Relaxed crystal structures

Ni2FeO4 (Fd-3m), relaxed in r2SCAN:
{"group": "Fd-3m", "origin": 2, "cell": {"a": 8.192}, "sites": [["Ni", "16c", 0, 0, 0], ["Fe", "8b", 0.375, 0.375, 0.375], ["O", "32e", 0.2414, 0.2414, 0.2414]]}

CuMn2O4 (I41/amd), relaxed in r2SCAN:
{"group": "I4_1/amd", "origin": 2, "cell": {"a": 5.987, "c": 7.997}, "sites": [["Cu", "4a", 0, 0.75, 0.125], ["Mn", "8d", 0, 0, 0.5], ["O", "16h", 0, 0.0272, 0.262]]}

CuMn2O4 (Imma), relaxed in r2SCAN:
{"group": "Imma", "cell": {"a": 5.729, "b": 5.748, "c": 8.746}, "sites": [["Cu", "4e", 0, 0.25, 0.6173], ["Mn", "4a", 0, 0, 0], ["Mn", "4c", 0.25, 0.25, 0.25], ["O", "8h", 0, 0.0282, 0.2504], ["O", "8i", 0.2255, 0.25, 0.0265]]}

MgFe2O4 (Fd-3m), relaxed in r2SCAN:
{"group": "Fd-3m", "origin": 2, "cell": {"a": 8.445}, "sites": [["Mg", "8a", 0.125, 0.125, 0.125], ["Fe", "16d", 0.5, 0.5, 0.5], ["O", "32e", 0.2603, 0.2603, 0.2603]]}

ZnFe2O4 (Fd-3m), relaxed in r2SCAN:
{"group": "Fd-3m", "origin": 2, "cell": {"a": 8.423}, "sites": [["Zn", "8a", 0.125, 0.125, 0.125], ["Fe", "16d", 0.5, 0.5, 0.5], ["O", "32e", 0.2603, 0.2603, 0.2603]]}
